Relaxed structures: P63/mmc Re(10-10) on P63mc GaN(10-10)

4 cells of Re(10-10) on 3 of GaN(10-10), with [1-21-3] along [0001]; the film is strained by +3.9% and −2.7% in the plane and +0.0% along its normal. The learned potential PET-MAD placed the film on the substrate, for up to three pairs of terminations. DFT then relaxed up to 6 Å on each side of the interface, with the rest of the substrate held and the rest of the film rigid, and the same atoms of each slab alone.

The interface (Ga42N42Re40), relaxed in r2SCAN+rVV10:
124
Lattice="0 5.1828 0 -9.5471 0 0 0 0 43.2" pbc="T T F"
N -6.364 3.224 6.856
N -3.182 3.224 6.856
N 0.001 3.224 6.856
Ga -6.366 5.015 7.12
Ga -3.183 5.015 7.12
Ga -0.001 5.015 7.12
N -7.957 0.658 7.734
N -4.774 0.658 7.734
N -1.592 0.658 7.734
Ga -7.954 2.605 7.66
Ga -4.772 2.605 7.66
Ga -1.59 2.605 7.66
N -7.955 3.223 9.581
N -4.773 3.223 9.581
N -1.59 3.223 9.581
Ga -7.957 5.163 9.634
Ga -4.774 5.163 9.634
Ga -1.592 5.163 9.634
N -6.367 0.646 10.498
N -3.184 0.646 10.498
N -0.002 0.646 10.498
Ga -9.546 2.606 10.488
Ga -6.364 2.606 10.488
Ga -3.181 2.606 10.488
Ga -6.365 0 12.337
Ga -3.182 0 12.337
Ga 0 0 12.337
N -6.365 3.23 12.337
N -3.182 3.23 12.337
N 0 3.23 12.337
N -7.956 0.639 13.255
N -4.774 0.639 13.255
N -1.591 0.639 13.255
Ga -7.956 2.591 13.255
Ga -4.774 2.591 13.255
Ga -1.591 2.591 13.255
Ga -7.956 0 15.093
Ga -4.774 0 15.093
Ga -1.591 0 15.093
N -7.956 3.23 15.093
N -4.774 3.23 15.093
N -1.591 3.23 15.093
N -6.365 0.639 16.012
N -3.182 0.639 16.012
N 0 0.639 16.012
Ga -6.365 2.591 16.012
Ga -3.182 2.591 16.012
Ga 0 2.591 16.012
Ga -6.365 0 17.849
Ga -3.182 0 17.849
Ga 0 0 17.849
N -6.365 3.23 17.849
N -3.182 3.23 17.849
N 0 3.23 17.849
N -7.956 0.639 18.768
N -4.774 0.639 18.768
N -1.591 0.639 18.768
Ga -7.956 2.591 18.768
Ga -4.774 2.591 18.768
Ga -1.591 2.591 18.768
Ga -4.784 0.011 20.616
N -7.968 3.227 20.599
N -4.78 3.239 20.601
N -1.582 3.233 20.59
Ga -7.942 5.178 20.61
Ga -1.592 5.18 20.595
N -9.543 0.626 21.505
N -3.177 0.659 21.499
Ga -6.379 2.591 21.499
Ga -3.17 2.605 21.495
Ga -0.01 2.573 21.521
N -6.368 0.644 21.57
Ga -3.199 0.048 23.345
N -6.433 3.269 23.321
N -3.156 3.295 23.302
Ga -9.536 5.136 23.317
N -0.028 3.189 23.354
Ga -6.365 0.048 23.468
Ga -4.795 2.724 24.127
N -1.568 0.642 24.222
N -4.712 0.769 24.272
Ga -8.011 2.536 24.348
N -8.023 0.541 24.358
Ga -1.625 2.693 24.399
Re -1.577 0.438 26.182
Re -8.523 4.56 26.183
Re -4.053 1.626 26.283
Re -6.316 3.128 26.388
Re -1.536 3.108 26.995
Re -6.305 0.515 27.098
Re -8.714 1.906 27.059
Re -3.924 4.265 27.077
Re -0.339 5.023 28.535
Re -2.713 1.146 28.57
Re -7.513 3.726 28.644
Re -5.103 2.437 28.66
Re -7.501 1.155 29.392
Re -0.357 2.413 29.414
Re -2.698 3.758 29.409
Re -5.107 5.02 29.395
Re -1.528 0.495 30.982
Re -3.911 1.779 30.987
Re -6.307 3.086 31
Re -8.704 4.387 30.982
Re -6.304 0.494 31.791
Re -8.691 1.79 31.791
Re -1.531 3.086 31.791
Re -3.917 4.381 31.791
Re -2.727 1.141 33.379
Re -5.114 2.437 33.379
Re -7.5 3.732 33.379
Re -0.34 5.028 33.379
Re -7.497 1.142 34.193
Re -0.337 2.438 34.193
Re -2.724 3.734 34.193
Re -5.11 5.029 34.193
Re -1.534 0.5 35.77
Re -3.921 1.796 35.77
Re -6.308 3.092 35.77
Re -8.694 4.388 35.77
Re -6.301 0.494 36.411
Re -8.688 1.789 36.411
Re -1.528 3.085 36.411
Re -3.914 4.381 36.411

The strained slab of P63/mmc Re(10-10) alone (Re40), relaxed in r2SCAN+rVV10:
40
Lattice="0 5.1828 0 -9.5471 0 0 0 0 23.04" pbc="T T F"
Re -1.548 0.495 6.476
Re -3.935 1.791 6.476
Re -6.322 3.086 6.476
Re -8.708 4.382 6.476
Re -6.324 0.497 7.14
Re -8.711 1.793 7.14
Re -1.551 3.088 7.14
Re -3.938 4.384 7.14
Re -2.744 1.143 8.72
Re -5.13 2.439 8.72
Re -7.517 3.735 8.72
Re -0.357 5.03 8.72
Re -7.516 1.144 9.518
Re -0.356 2.44 9.518
Re -2.743 3.735 9.518
Re -5.13 5.031 9.518
Re -1.55 0.496 11.118
Re -3.937 1.792 11.118
Re -6.324 3.088 11.118
Re -8.71 4.383 11.118
Re -6.322 0.496 11.916
Re -8.709 1.792 11.916
Re -1.548 3.088 11.916
Re -3.935 4.383 11.916
Re -2.744 1.143 13.504
Re -5.131 2.439 13.504
Re -7.518 3.735 13.504
Re -0.358 5.03 13.504
Re -7.515 1.145 14.318
Re -0.355 2.44 14.318
Re -2.741 3.736 14.318
Re -5.128 5.032 14.318
Re -1.552 0.503 15.896
Re -3.938 1.798 15.896
Re -6.325 3.094 15.896
Re -8.712 4.39 15.896
Re -6.319 0.496 16.536
Re -8.706 1.792 16.536
Re -1.545 3.087 16.536
Re -3.932 4.383 16.536
